Relaxed crystal structures

Li3ScO3 (Pm-3m), relaxed in r2SCAN:
{"group": "Pm-3m", "cell": {"a": 4.169}, "sites": [["Li", "3c", 0, 0.5, 0.5], ["Sc", "1a", 0, 0, 0], ["O", "3d", 0.5, 0, 0]]}

Li3YO3 (Pm-3m), relaxed in r2SCAN:
{"group": "Pm-3m", "cell": {"a": 4.426}, "sites": [["Li", "3c", 0, 0.5, 0.5], ["Y", "1a", 0, 0, 0], ["O", "3d", 0.5, 0, 0]]}

Na3YO3 (Pm-3m), relaxed in r2SCAN:
{"group": "Pm-3m", "cell": {"a": 4.646}, "sites": [["Na", "3c", 0, 0.5, 0.5], ["Y", "1a", 0, 0, 0], ["O", "3d", 0.5, 0, 0]]}

Li3LuO3 (Pm-3m), relaxed in r2SCAN:
{"group": "Pm-3m", "cell": {"a": 4.344}, "sites": [["Li", "3c", 0, 0.5, 0.5], ["Lu", "1a", 0, 0, 0], ["O", "3d", 0.5, 0, 0]]}

Li3LuO3 (R-3c), relaxed in r2SCAN:
{"group": "R-3c", "cell": {"a": 6.073, "c": 15.257}, "sites": [["Li", "18d", 0.5, 0, 0], ["Lu", "6b", 0, 0, 0], ["O", "18e", 0.429, 0, 0.25]]}

Cs3ScO3 (C2/m), relaxed in r2SCAN:
{"group": "C2/m", "cell": {"a": 7.767, "b": 12.393, "c": 7.457, "beta": 102.95}, "sites": [["Cs", "4g", 0, 0.2637, 0], ["Cs", "4h", 0, 0.2075, 0.5], ["Cs", "4i", 0.6376, 0, 0.3461], ["Sc", "4i", 0.1618, 0, 0.1508], ["O", "4i", 0.8965, 0, 0.1304], ["O", "8j", 0.2818, 0.1299, 0.2671]]}

K3AcO3 (Pm-3m), relaxed in r2SCAN:
{"group": "Pm-3m", "cell": {"a": 5.279}, "sites": [["K", "3c", 0, 0.5, 0.5], ["Ac", "1a", 0, 0, 0], ["O", "3d", 0.5, 0, 0]]}
